Relaxed structures: P42/mnm MgF2(100) on P2/c MgWO4(010)

5 cells of MgF2(100) on 3 of MgWO4(010), with [010] along [100]; the film is strained by +1.6% and −2.8% in the plane and +0.4% along its normal. The learned potential PET-MAD placed the film on the substrate, for up to three pairs of terminations. DFT then relaxed up to 6 Å on each side of the interface, with the rest of the substrate held and the rest of the film rigid, and the same atoms of each slab alone.

The interface (80 F, 64 Mg, 96 O and 24 W atoms), relaxed in r2SCAN+rVV10:
264
Lattice="4.658 0 0 0.1126 14.7225 0 0 0 56" pbc="T T F"
O 3.467 2.796 7.508
O 1.235 4.578 7.504
O 3.505 7.704 7.508
O 1.273 9.485 7.504
O 3.542 12.611 7.508
O 1.31 14.393 7.504
Mg 4.661 1.234 8.053
Mg 4.698 6.141 8.053
Mg 4.736 11.049 8.053
W 2.349 3.686 8.567
W 2.386 8.594 8.567
W 2.424 13.501 8.567
O 3.353 0.274 9.087
O 1.312 2.193 9.089
O 3.391 5.181 9.087
O 1.349 7.1 9.089
O 3.428 10.089 9.087
O 1.387 12.008 9.089
O 3.371 2.739 10.271
O 1.337 4.63 10.267
O 3.409 7.646 10.271
O 1.375 9.537 10.267
O 3.446 12.553 10.271
O 1.412 14.445 10.267
W 2.339 1.23 10.738
W 2.376 6.137 10.738
W 2.414 11.044 10.738
Mg 0.028 3.682 11.53
Mg 0.066 8.589 11.53
Mg 0.103 13.497 11.53
O 3.526 0.475 11.84
O 1.146 1.978 11.839
O 3.563 5.383 11.84
O 1.184 6.886 11.839
O 3.601 10.29 11.84
O 1.221 11.793 11.839
O 3.554 2.936 13.199
O 1.161 4.426 13.199
O 3.591 7.843 13.199
O 1.198 9.333 13.199
O 3.629 12.751 13.199
O 1.236 14.241 13.199
Mg 0.009 1.227 13.476
Mg 0.047 6.134 13.476
Mg 0.084 11.042 13.476
W 2.357 3.681 14.308
W 2.395 8.588 14.308
W 2.432 13.496 14.308
O 3.345 0.318 14.735
O 1.331 2.136 14.735
O 3.383 5.225 14.735
O 1.369 7.044 14.735
O 3.42 10.133 14.735
O 1.407 11.951 14.735
O 3.364 2.771 15.946
O 1.35 4.59 15.946
O 3.401 7.679 15.946
O 1.388 9.497 15.946
O 3.439 12.586 15.946
O 1.425 14.405 15.946
W 2.338 1.227 16.374
W 2.376 6.134 16.374
W 2.413 11.042 16.374
Mg 0.028 3.681 17.206
Mg 0.066 8.588 17.206
Mg 0.103 13.496 17.206
O 3.535 0.482 17.483
O 1.142 1.972 17.483
O 3.573 5.389 17.483
O 1.179 6.88 17.483
O 3.61 10.297 17.483
O 1.217 11.787 17.483
O 3.554 2.936 18.85
O 1.161 4.426 18.85
O 3.591 7.843 18.85
O 1.198 9.333 18.85
O 3.629 12.751 18.85
O 1.236 14.241 18.85
Mg 0.009 1.227 19.127
Mg 0.047 6.134 19.127
Mg 0.084 11.042 19.127
W 2.357 3.681 19.959
W 2.395 8.588 19.959
W 2.432 13.496 19.959
O 3.345 0.318 20.387
O 1.331 2.136 20.387
O 3.383 5.225 20.387
O 1.369 7.044 20.387
O 3.42 10.133 20.387
O 1.407 11.951 20.387
O 3.364 2.771 21.598
O 1.35 4.59 21.598
O 3.401 7.679 21.598
O 1.388 9.497 21.598
O 3.439 12.586 21.598
O 1.425 14.405 21.598
W 2.338 1.227 22.025
W 2.376 6.134 22.025
W 2.413 11.042 22.025
Mg 0.028 3.681 22.857
Mg 0.066 8.588 22.857
Mg 0.103 13.496 22.857
O 3.535 0.482 23.134
O 1.142 1.972 23.134
O 3.573 5.389 23.134
O 1.179 6.88 23.134
O 3.61 10.297 23.134
O 1.217 11.787 23.134
O 3.522 2.924 24.491
O 1.148 4.419 24.489
O 3.598 7.862 24.495
O 1.222 9.356 24.522
O 1.233 14.231 24.529
O 3.609 12.746 24.562
Mg 4.659 1.234 24.797
Mg 0.053 6.141 24.786
Mg 0.092 11.046 24.81
W 2.344 3.686 25.599
W 2.421 8.601 25.617
W 2.421 13.516 25.654
O 3.364 5.216 26
O 1.372 7.085 26.037
O 3.329 0.317 26.056
O 1.3 2.16 26.067
O 3.436 10.14 26.088
O 1.396 11.97 26.119
O 3.377 2.752 27.223
O 1.302 4.629 27.235
O 3.443 7.663 27.227
O 1.388 9.534 27.275
O 1.383 14.445 27.288
O 3.426 12.606 27.362
W 2.321 1.25 27.718
W 2.378 6.132 27.691
W 2.392 11.068 27.739
Mg 4.662 3.669 28.4
Mg 0.088 8.551 28.383
Mg 4.757 13.559 28.616
O 3.491 5.257 28.718
O 3.447 0.463 28.802
O 1.341 7.005 28.83
O 1.3 2.151 28.895
O 3.548 10.264 28.856
O 1.256 11.755 28.943
F 1.02 14.658 30.082
F 0.457 9.025 30.262
F 4.559 3.434 30.412
F 4.179 12.706 30.449
Mg 4.601 10.842 30.529
F 4.586 6.257 30.813
Mg 0.902 1.764 30.98
Mg 1.047 7.642 31.444
Mg 0.821 4.76 31.481
Mg 0.985 13.543 31.586
F 1.928 3.209 31.969
F 2.27 8.934 32.032
F 2.079 6.099 32.128
F 1.944 12.04 32.056
F 1.816 0.402 32.251
F 4.161 1.73 32.544
F 4.208 10.666 32.486
F 4.237 13.591 32.839
F 4.273 4.672 32.919
F 4.44 7.675 32.933
Mg 3.195 0.341 33.646
Mg 3.214 3.215 33.556
Mg 3.342 9.152 33.573
Mg 3.245 12.049 33.553
Mg 3.306 6.213 33.65
F 2.279 1.807 34.514
F 2.253 4.702 34.462
F 2.327 7.675 34.506
F 2.356 10.594 34.484
F 2.313 13.552 34.474
F 4.588 0.324 35.033
F 4.596 3.216 35.025
F 4.662 9.175 35.042
F 4.672 12.075 34.995
F 4.617 6.189 35.097
Mg 0.889 1.776 35.929
Mg 0.911 4.72 35.929
Mg 0.934 7.665 35.929
Mg 0.956 10.609 35.929
Mg 0.979 13.554 35.929
F 1.811 0.296 36.835
F 1.834 3.241 36.835
F 1.856 6.186 36.835
F 1.879 9.13 36.835
F 1.901 12.075 36.835
F 4.149 1.772 37.323
F 4.172 4.716 37.323
F 4.194 7.661 37.323
F 4.217 10.605 37.323
F 4.239 13.55 37.323
Mg 3.207 0.305 38.231
Mg 3.229 3.25 38.231
Mg 3.252 6.194 38.231
Mg 3.274 9.139 38.231
Mg 3.297 12.083 38.231
F 2.284 1.783 39.139
F 2.307 4.727 39.139
F 2.329 7.672 39.139
F 2.352 10.616 39.139
F 2.374 13.561 39.139
F 4.604 0.309 39.626
F 4.627 3.253 39.626
F 4.649 6.198 39.626
F 4.672 9.142 39.626
F 4.694 12.087 39.626
Mg 0.889 1.776 40.535
Mg 0.911 4.72 40.535
Mg 0.934 7.665 40.535
Mg 0.956 10.609 40.535
Mg 0.979 13.554 40.535
F 1.811 0.296 41.441
F 1.834 3.241 41.441
F 1.856 6.186 41.441
F 1.879 9.13 41.441
F 1.901 12.075 41.441
F 4.149 1.772 41.929
F 4.172 4.716 41.929
F 4.194 7.661 41.929
F 4.217 10.605 41.929
F 4.239 13.55 41.929
Mg 3.207 0.305 42.837
Mg 3.229 3.25 42.837
Mg 3.252 6.194 42.837
Mg 3.274 9.139 42.837
Mg 3.297 12.083 42.837
F 2.28 1.78 43.746
F 2.302 4.724 43.746
F 2.325 7.669 43.746
F 2.347 10.614 43.746
F 2.37 13.558 43.746
F 4.589 0.308 44.257
F 4.612 3.253 44.257
F 4.634 6.197 44.257
F 4.657 9.142 44.257
F 4.679 12.086 44.257
Mg 0.891 1.776 45.153
Mg 0.914 4.721 45.153
Mg 0.936 7.665 45.153
Mg 0.959 10.61 45.153
Mg 0.981 13.554 45.153
F 1.844 0.299 46.041
F 1.867 3.243 46.041
F 1.889 6.188 46.041
F 1.912 9.132 46.041
F 1.934 12.077 46.041
F 4.25 1.774 46.64
F 4.273 4.718 46.64
F 4.295 7.663 46.64
F 4.318 10.607 46.64
F 4.34 13.552 46.64
Mg 3.155 0.306 47.486
Mg 3.177 3.251 47.486
Mg 3.2 6.195 47.486
Mg 3.222 9.14 47.486
Mg 3.245 12.084 47.486
F 2.56 1.782 48.493
F 2.582 4.726 48.493
F 2.605 7.671 48.493
F 2.627 10.615 48.493
F 2.65 13.56 48.493

The strained slab of P42/mnm MgF2(100) alone (80 F and 40 Mg atoms), relaxed in r2SCAN+rVV10:
120
Lattice="4.658 0 0 0.1126 14.7225 0 0 0 32" pbc="T T F"
F 0.164 0.376 6.909
F 0.187 3.321 6.909
F 0.21 6.265 6.909
F 0.232 9.21 6.909
F 0.254 12.154 6.909
Mg 0.797 1.844 7.895
Mg 0.82 4.789 7.894
Mg 0.842 7.733 7.894
Mg 0.864 10.678 7.895
Mg 0.887 13.622 7.895
F 1.873 0.367 8.739
F 1.896 3.311 8.739
F 1.918 6.256 8.739
F 1.94 9.2 8.739
F 1.963 12.145 8.739
F 4.152 1.838 9.347
F 4.175 4.782 9.346
F 4.197 7.726 9.347
F 4.219 10.671 9.347
F 4.242 13.616 9.347
Mg 3.171 0.37 10.222
Mg 3.194 3.315 10.221
Mg 3.216 6.259 10.222
Mg 3.238 9.203 10.222
Mg 3.261 12.148 10.222
F 2.232 1.847 11.122
F 2.254 4.791 11.122
F 2.277 7.735 11.122
F 2.299 10.68 11.122
F 2.322 13.625 11.122
F 4.554 0.375 11.642
F 4.577 3.319 11.642
F 4.599 6.264 11.642
F 4.621 9.208 11.642
F 4.644 12.153 11.642
Mg 0.848 1.843 12.546
Mg 0.871 4.787 12.546
Mg 0.893 7.732 12.546
Mg 0.916 10.676 12.546
Mg 0.938 13.621 12.546
F 1.771 0.364 13.452
F 1.793 3.308 13.452
F 1.816 6.253 13.452
F 1.838 9.197 13.452
F 1.861 12.142 13.452
F 4.109 1.839 13.941
F 4.131 4.784 13.941
F 4.154 7.728 13.941
F 4.176 10.673 13.941
F 4.199 13.617 13.941
Mg 3.166 0.373 14.848
Mg 3.189 3.317 14.848
Mg 3.211 6.262 14.848
Mg 3.234 9.206 14.848
Mg 3.256 12.151 14.848
F 2.244 1.85 15.756
F 2.266 4.795 15.756
F 2.289 7.739 15.756
F 2.312 10.684 15.756
F 2.334 13.628 15.756
F 4.564 0.376 16.243
F 4.586 3.321 16.243
F 4.609 6.265 16.243
F 4.631 9.21 16.243
F 4.654 12.154 16.243
Mg 0.848 1.843 17.152
Mg 0.871 4.787 17.152
Mg 0.893 7.732 17.152
Mg 0.916 10.676 17.152
Mg 0.938 13.621 17.152
F 1.771 0.364 18.058
F 1.793 3.308 18.058
F 1.816 6.253 18.058
F 1.838 9.197 18.058
F 1.861 12.142 18.058
F 4.109 1.839 18.547
F 4.131 4.784 18.547
F 4.154 7.728 18.547
F 4.176 10.673 18.547
F 4.199 13.617 18.547
Mg 3.166 0.373 19.454
Mg 3.189 3.317 19.454
Mg 3.211 6.262 19.454
Mg 3.234 9.206 19.454
Mg 3.256 12.151 19.454
F 2.239 1.847 20.363
F 2.262 4.792 20.363
F 2.284 7.736 20.363
F 2.307 10.681 20.363
F 2.329 13.625 20.363
F 4.549 0.376 20.874
F 4.571 3.32 20.874
F 4.594 6.265 20.874
F 4.616 9.209 20.874
F 4.639 12.154 20.874
Mg 0.851 1.843 21.771
Mg 0.873 4.788 21.771
Mg 0.896 7.732 21.771
Mg 0.918 10.677 21.771
Mg 0.941 13.621 21.771
F 1.804 0.366 22.659
F 1.826 3.311 22.659
F 1.849 6.255 22.659
F 1.871 9.2 22.659
F 1.894 12.144 22.659
F 4.21 1.841 23.257
F 4.232 4.786 23.257
F 4.255 7.73 23.257
F 4.277 10.675 23.257
F 4.3 13.619 23.257
Mg 3.114 0.374 24.104
Mg 3.137 3.318 24.104
Mg 3.159 6.263 24.104
Mg 3.182 9.207 24.104
Mg 3.204 12.152 24.104
F 2.519 1.849 25.11
F 2.542 4.794 25.11
F 2.564 7.738 25.11
F 2.587 10.683 25.11
F 2.609 13.627 25.11
